Relaxed surfaces of BiTa3O9 (Pc)

Miller indices refer to the conventional cell with roughly a = 12.5 Å, b = 4.9 Å, c = 5.6 Å, beta = 101.3°. A slab's termination, or an adsorbate's site, needn't be the most stable one. Unless it was free, the lattice is the bulk crystal's, which may come from another functional.

A (010) slab (6 Bi, 54 O and 18 Ta atoms), relaxed in r2SCAN:
78
Lattice="5.5724 0 0 -2.4593 12.2436 0 0 0 29.21" pbc="T T F"
O 0.172 9.51 7.343
O 2.653 2.879 7.528
O -0.735 4.86 7.552
O 1.643 0.046 7.769
Bi 0.672 7.525 8.352
Ta 3.483 4.339 8.541
Ta -0.828 10.505 8.541
Ta 1.6 1.732 8.658
O 2.767 6.033 9.049
O -1.08 8.425 9.183
O 2.955 10.638 9.252
O -0.157 1.466 9.361
O 1.438 3.625 9.553
O 0.274 10.83 9.946
O 2.732 1.309 10.023
O 4.312 3.669 10.136
O 1.731 8.41 10.055
O 0.046 6.144 10.152
Bi 3.549 7.28 10.644
Ta 0.527 4.519 10.939
Ta 1.94 10.275 10.865
Ta 4.388 1.662 10.991
O 2.101 12.149 11.539
O 3.488 9.648 11.848
O 0.408 2.496 11.879
O 2.03 5.001 11.981
O 0.719 9.636 12.322
O -0.756 4.917 12.448
O 3.202 2.505 12.466
O -0.752 12.156 12.673
Ta -0.877 10.333 13.338
Ta 1.508 1.638 13.384
Ta 3.318 4.396 13.422
Bi 1.03 7.426 13.486
O -0.877 8.354 14.026
O 2.961 6.06 14.241
O 1.544 3.59 14.282
O -0.044 1.291 14.367
O 3.154 10.642 14.415
O 2.742 1.291 14.843
O 0.368 10.642 14.795
O 4.33 3.59 14.928
O 0.174 6.06 14.969
O 1.909 8.354 15.184
Bi 3.816 7.426 15.724
Ta 4.294 1.638 15.826
Ta 0.532 4.396 15.788
Ta 1.909 10.333 15.872
O 2.035 12.156 16.537
O 0.416 2.505 16.744
O 2.03 4.917 16.762
O 3.505 9.636 16.888
O -0.756 5.001 17.229
O 3.195 2.496 17.331
O 0.702 9.648 17.362
O -0.686 12.149 17.671
Ta 1.601 1.662 18.219
Ta 3.313 4.519 18.271
Ta -0.846 10.275 18.345
Bi 0.763 7.28 18.566
O 1.525 3.669 19.074
O 2.833 6.144 19.058
O -0.054 1.309 19.187
O -1.055 8.41 19.155
O 3.061 10.83 19.264
O 4.224 3.625 19.657
O 2.629 1.466 19.849
O 1.706 8.425 20.027
O 0.169 10.638 19.958
O -0.019 6.033 20.161
Ta 4.386 1.732 20.552
Ta 0.697 4.339 20.669
Ta 1.958 10.505 20.669
Bi 3.458 7.525 20.858
O 4.429 0.046 21.441
O -0.133 2.879 21.682
O 2.052 4.86 21.658
O 2.959 9.51 21.867

A (100) slab (2 Bi, 18 O and 6 Ta atoms), relaxed in r2SCAN with the first 12 atoms held:
26
Lattice="4.9097 0 0 0 5.5724 0 0 0 25.9134" pbc="T T F"
O 2.676 0.213 11.415
O 2.234 2.999 11.415
Ta 3.696 1.715 11.751
Ta 1.214 4.501 11.751
O 0.305 0.691 12.602
O 4.604 3.477 12.602
O 2.768 1.839 13.705
O 2.141 4.625 13.705
Ta 1.25 0.848 14.485
Ta 3.659 3.634 14.485
O 0.21 2.317 15.001
O 4.7 5.103 15.001
O 4.881 0.6 7.422
O 0.029 3.386 7.422
O 2.432 0.649 8.205
Ta 3.804 2.025 8.191
O 2.478 3.435 8.205
Ta 1.106 4.812 8.191
O 4.372 1.992 9.993
O 0.538 4.778 9.993
O 2.086 0.5 16.113
O 2.824 3.286 16.113
Bi 3.463 1.17 17.634
Bi 1.446 3.956 17.634
O 1.854 2.116 18.514
O 3.056 4.902 18.514

A (111) slab (8 Bi, 72 O and 24 Ta atoms), relaxed in r2SCAN with the first 44 atoms held:
104
Lattice="7.4268 0 0 1.4005 13.3453 0 0 0 28.6748" pbc="T T F"
O 2.055 12.713 11.795
O 2.571 10.148 11.955
O 6.401 4.437 12.065
Bi 4.631 3.319 12.279
Ta 3.046 6.482 12.334
Ta 6.806 6.503 12.286
O 4.987 6.873 12.266
O 6.569 1.759 12.449
Bi 0.777 3.256 12.425
O 1.279 5.649 12.362
O 6.992 11.268 12.355
Ta 7.735 13.236 12.549
Ta 3.991 13.222 12.58
O 7.386 8.323 12.656
O 4.38 0.275 12.96
O 4.955 9.547 13.34
O 1.791 1.278 13.557
O 2.738 7.901 13.629
O 3.691 5.062 13.716
Ta 3.025 9.756 13.702
Ta 6.756 9.764 13.683
O 3.731 11.793 13.916
O 6.834 6.03 14.209
O 8.149 13.012 14.361
O 0.364 3.388 14.484
O 1.252 10.353 14.465
O 6.236 11.247 15.174
O 6.753 8.682 15.335
O 3.155 2.971 15.445
O 1.742 5.407 15.645
Bi 1.385 1.853 15.659
O 5.46 4.184 15.741
Ta 3.56 5.037 15.665
Ta 7.227 5.016 15.714
O 3.746 9.802 15.735
O 3.324 0.293 15.828
Bi 4.958 1.79 15.805
Ta 4.489 11.77 15.929
O 4.14 6.857 16.036
Ta 8.172 11.756 15.96
O 2.535 12.154 16.34
O 1.709 8.081 16.72
O 7.373 13.158 16.937
O 6.919 6.435 17.009
O 6.047 9.091 6.575
O 6.554 6.376 7.519
Ta 6.203 8.225 8.041
O 3.491 1.336 8.289
O 4.22 7.596 8.272
O 8.226 8.367 8.35
O 7.133 1.343 8.699
O 1.981 5.934 8.694
O 6.175 12.439 8.653
Bi 7.383 5.144 8.912
Bi 3.483 4.4 8.982
Ta 2.517 7.944 8.978
Ta 5.332 0.989 9.14
O 2.918 12.698 9.055
Ta 1.817 1.226 9.162
O 1.759 3.219 9.17
O 3.038 9.798 9.242
O 5.903 9.651 9.507
O 8.181 11.087 9.992
O 4.939 2.598 10.105
Ta 6.275 11.323 10.157
Ta 2.574 11.247 10.295
O 6.985 6.577 10.372
O 5.542 0.024 10.714
O 2.63 7.534 10.813
O 2.36 1.174 10.932
O 3.571 4.837 11.053
O 4.52 11.843 11.075
O 0.519 3.618 17.121
Ta 3.496 8.31 17.085
Ta 7.162 8.302 17.058
O 7.931 10.308 17.317
O 3.633 4.515 17.584
O 4.596 1.977 17.849
O 5.425 8.966 17.818
O 4.712 11.678 17.797
O 2.964 9.741 18.582
O 3.676 7.186 18.769
O 7.881 8.185 18.94
Ta 0.444 3.644 18.979
Bi 3.298 13.194 19.067
Bi 5.615 0.624 19.238
O 7.503 1.666 19.203
Ta 4.089 3.599 19.245
O 6.064 3.956 19.162
Ta 1.134 10.192 19.385
Ta 4.856 10.281 19.438
O 1.628 12.047 19.499
O 2.217 3.139 19.566
O 6.688 10.66 19.644
O 0.813 5.502 19.694
O 4.546 2.072 20.343
O 4.206 11.795 20.36
O 4.172 5.08 20.477
Ta 4.155 6.969 20.526
Ta 8.062 7.177 20.528
O 4.586 8.921 20.671
O 1.203 9.24 20.952
O 6.296 6.98 21.065
O 2.468 7.006 21.355

A (011) slab (6 Bi, 54 O and 18 Ta atoms), relaxed in r2SCAN with the first 30 atoms held:
78
Lattice="7.4268 0 0 -1.8452 12.351 0 0 0 25.8759" pbc="T T F"
Bi 0.45 6.71 10.944
O -1.443 11.486 10.989
O 6.343 1.722 11.122
Bi 4.023 6.689 11.102
O 2.388 5.256 11.534
O 3.9 2.776 11.56
O -0.49 8.779 11.85
Ta 2.153 3.486 12.142
O 2.653 9.845 12.059
Ta 5.836 3.481 12.176
O 4.417 0.353 12.416
O 0.199 3.968 12.432
O 1.411 1.54 12.494
O 5.037 5.097 12.732
O 3.61 7.379 13.046
O 4.987 9.639 13.61
O -0.041 11.14 13.589
Ta -0.621 9.289 13.731
Ta 3.046 9.282 13.783
O 6.8 0.154 13.913
O 5.576 2.472 13.852
O 2.567 3.767 13.946
O 1.279 8.489 14.038
O -1.026 7.241 14.084
Ta 1.174 0.457 14.183
Ta 4.87 0.454 14.203
Bi 4.631 6.225 14.596
O 2.738 11.001 14.641
O 3.097 1.237 14.774
Bi 0.777 6.204 14.754
O 6.563 3.814 7.714
Bi 5.154 7.96 7.773
O 2.74 3.701 7.993
O 3.309 8.908 8.328
O 4.488 5.848 8.403
O 5.875 9.978 8.355
Ta 1.006 3.613 8.614
Ta 4.921 4.015 8.583
O 0.435 1.525 8.735
O 4.63 2.099 8.996
O 0.804 5.307 9.272
O -0.874 7.726 9.484
O 0.873 9.961 9.819
O 3.172 11.593 9.834
Ta 2.753 9.675 9.966
Ta -1.058 9.775 10.11
O 2.601 0.607 10.274
O 5.613 4.275 10.309
Ta 4.424 0.926 10.446
O 1.373 2.97 10.395
Ta 0.693 0.972 10.476
O 2.217 7.726 10.504
O 4.564 9.052 10.617
O 6.593 4.786 15.088
O 0.657 2.245 15.231
O 3.549 8.251 15.681
Ta 2.649 2.956 15.765
O -0.537 9.408 15.8
Ta 6.401 3.096 15.862
O -0.542 12.148 16.132
O 5.622 0.941 16.208
O 4.429 3.338 16.168
O 1.933 4.678 16.352
O 0.249 6.883 16.861
O 2.17 2.006 17.422
O -0.427 3.62 17.491
Ta 3.5 8.39 17.508
Ta -0.245 8.926 17.493
O 3.852 10.5 17.505
Ta 1.675 0.178 17.845
Ta 3.693 12.276 17.773
O 1.679 8.877 17.946
O 3.094 6.649 18.012
Bi 1.183 5.436 18.101
O 5.429 8.337 18.073
O 3.753 0.097 18.348
O -0.265 10.633 18.34
O 7.261 0.436 18.537
